Relaxed structures from a DFT study of perovskite BaTiO3 with 1 Al for Ti and 1 F for O in 8 formula units; lowest arrangement found, stress-free

They can include metastable forms, forms that only their symmetry keeps from distorting, and reference structures, such as a clean host or a free molecule. Many lattices were held, and may come from another functional. Learned potentials proposed many of the starting structures, and made any amorphous part.

A crystal, started in the perovskite structure (AlBa8Ti7O23F), loosely relaxed in PBEsol with the lattice free:
{"group": "Cm", "cell": {"a": 11.179, "b": 11.174, "c": 8.054, "beta": 90.05}, "sites": [["Al", "2a", 0.2492, 0, 0.2634], ["Ba", "2a", 0.0001, 0.5, 0.5013], ["Ba", "2a", 0.4969, 0.5, 0.5007], ["Ba", "2a", 0.498, 0, 0.0088], ["Ba", "2a", 0.4993, 0.5, 0.0072], ["Ba", "4b", 0.2482, 0.2495, 0.008], ["Ba", "4b", 0.2485, 0.2516, 0.501], ["F", "2a", 0.2501, 0, 0.0152], ["O", "2a", 0.2499, 0, 0.5006], ["O", "2a", 0.2508, 0.5, 0.4927], ["O", "2a", 0.251, 0.5, 0.9937], ["O", "4b", 0.0005, 0.2505, 0.4957], ["O", "4b", 0.0006, 0.2504, 0.9934], ["O", "4b", 0.1259, 0.1242, 0.2512], ["O", "4b", 0.1262, 0.376, 0.2474], ["O", "4b", 0.1279, 0.3757, 0.748], ["O", "4b", 0.1296, 0.123, 0.753], ["O", "4b", 0.3741, 0.124, 0.2513], ["O", "4b", 0.3756, 0.3746, 0.2475], ["O", "4b", 0.3761, 0.1236, 0.7532], ["O", "4b", 0.3782, 0.3739, 0.748], ["Ti", "2a", 0.2437, 0.5, 0.7629], ["Ti", "2a", 0.2452, 0, 0.7271], ["Ti", "2a", 0.2464, 0.5, 0.2612], ["Ti", "4b", 0.4939, 0.2499, 0.7634], ["Ti", "4b", 0.4978, 0.2516, 0.2635]]}

A crystal, started in the perovskite structure (AlBa8Ti7O23F), relaxed in PBEsol with the lattice free:
{"group": "Cm", "cell": {"a": 11.165, "b": 11.161, "c": 8.083, "beta": 90.12}, "sites": [["Al", "2a", 0.2508, 0, 0.2609], ["Ba", "2a", 0.0001, 0.5, 0.9978], ["Ba", "2a", 0.0015, 0, 0.9987], ["Ba", "2a", 0.0034, 0.5, 0.4917], ["Ba", "2a", 0.4998, 0.5, 0.4913], ["Ba", "4b", 0.2511, 0.2493, 0.9983], ["Ba", "4b", 0.2518, 0.2518, 0.4915], ["F", "2a", 0.2499, 0, 0.017], ["O", "2a", 0.2493, 0.5, 0.0078], ["O", "2a", 0.2496, 0.5, 0.5092], ["O", "2a", 0.2504, 0, 0.4987], ["O", "4b", 0.1222, 0.374, 0.7546], ["O", "4b", 0.1245, 0.1234, 0.7542], ["O", "4b", 0.1251, 0.375, 0.253], ["O", "4b", 0.126, 0.1242, 0.2517], ["O", "4b", 0.3707, 0.1229, 0.7539], ["O", "4b", 0.3726, 0.3755, 0.7547], ["O", "4b", 0.3743, 0.3758, 0.2529], ["O", "4b", 0.3745, 0.1243, 0.2516], ["O", "4b", 0.4997, 0.2503, 0.007], ["O", "4b", 0.4997, 0.2504, 0.5105], ["Ti", "2a", 0.2522, 0.5, 0.2364], ["Ti", "2a", 0.2541, 0, 0.7235], ["Ti", "2a", 0.2558, 0.5, 0.7388], ["Ti", "4b", 0.0015, 0.2509, 0.2365], ["Ti", "4b", 0.0055, 0.25, 0.7384]]}

A crystal, started in the perovskite structure (AlBa8Ti7O23F), relaxed in r2SCAN+rVV10 with the lattice free:
{"group": "Cm", "cell": {"a": 11.199, "b": 11.194, "c": 8.116, "beta": 90.14}, "sites": [["Al", "2a", 0.2509, 0, 0.2609], ["Ba", "2a", 0.0021, 0, 0.9991], ["Ba", "2a", 0.0034, 0.5, 0.4919], ["Ba", "2a", 0.4996, 0, 0.998], ["Ba", "2a", 0.4999, 0.5, 0.4914], ["Ba", "4b", 0.2512, 0.2488, 0.9986], ["Ba", "4b", 0.2518, 0.2518, 0.4917], ["F", "2a", 0.2499, 0, 0.0186], ["O", "2a", 0.2492, 0.5, 0.0085], ["O", "2a", 0.2496, 0.5, 0.5103], ["O", "2a", 0.2504, 0, 0.4982], ["O", "4b", 0.1219, 0.3736, 0.7545], ["O", "4b", 0.1243, 0.1235, 0.7537], ["O", "4b", 0.1249, 0.3748, 0.2527], ["O", "4b", 0.1262, 0.124, 0.2517], ["O", "4b", 0.3703, 0.1226, 0.7533], ["O", "4b", 0.3724, 0.3757, 0.7546], ["O", "4b", 0.3741, 0.376, 0.2526], ["O", "4b", 0.3742, 0.1241, 0.2515], ["O", "4b", 0.4997, 0.2503, 0.0079], ["O", "4b", 0.4998, 0.2504, 0.5113], ["Ti", "2a", 0.2527, 0.5, 0.2356], ["Ti", "2a", 0.2544, 0, 0.7225], ["Ti", "2a", 0.2564, 0.5, 0.7386], ["Ti", "4b", 0.0018, 0.2512, 0.2361], ["Ti", "4b", 0.006, 0.25, 0.7379]]}

A crystal, started in the perovskite structure (AlBa8Ti7O23F), relaxed in LDA with the lattice free:
{"group": "Cm", "cell": {"a": 11.072, "b": 11.071, "c": 7.969, "beta": 90.02}, "sites": [["Al", "2a", 0.2505, 0, 0.2603], ["Ba", "2a", 0, 0.5, 0.9989], ["Ba", "2a", 0.001, 0, 0.999], ["Ba", "2a", 0.0023, 0.5, 0.493], ["Ba", "2a", 0.4991, 0.5, 0.493], ["Ba", "4b", 0.2506, 0.2495, 0.9989], ["Ba", "4b", 0.2507, 0.2516, 0.493], ["F", "2a", 0.2503, 0, 0.0145], ["O", "2a", 0.2501, 0.5, 0.0057], ["O", "2a", 0.2501, 0.5, 0.5066], ["O", "2a", 0.2504, 0, 0.4988], ["O", "4b", 0.0002, 0.2499, 0.5082], ["O", "4b", 0.0002, 0.2499, 0.0047], ["O", "4b", 0.1244, 0.3746, 0.7536], ["O", "4b", 0.1256, 0.3753, 0.2526], ["O", "4b", 0.1263, 0.1241, 0.2509], ["O", "4b", 0.1264, 0.1233, 0.7541], ["O", "4b", 0.373, 0.1233, 0.7541], ["O", "4b", 0.3745, 0.1241, 0.2508], ["O", "4b", 0.3747, 0.3751, 0.7537], ["O", "4b", 0.3749, 0.3754, 0.2526], ["Ti", "2a", 0.2507, 0.5, 0.2392], ["Ti", "2a", 0.2512, 0, 0.7256], ["Ti", "2a", 0.2521, 0.5, 0.7409], ["Ti", "4b", 0.0006, 0.2501, 0.2391], ["Ti", "4b", 0.0017, 0.2503, 0.7409]]}
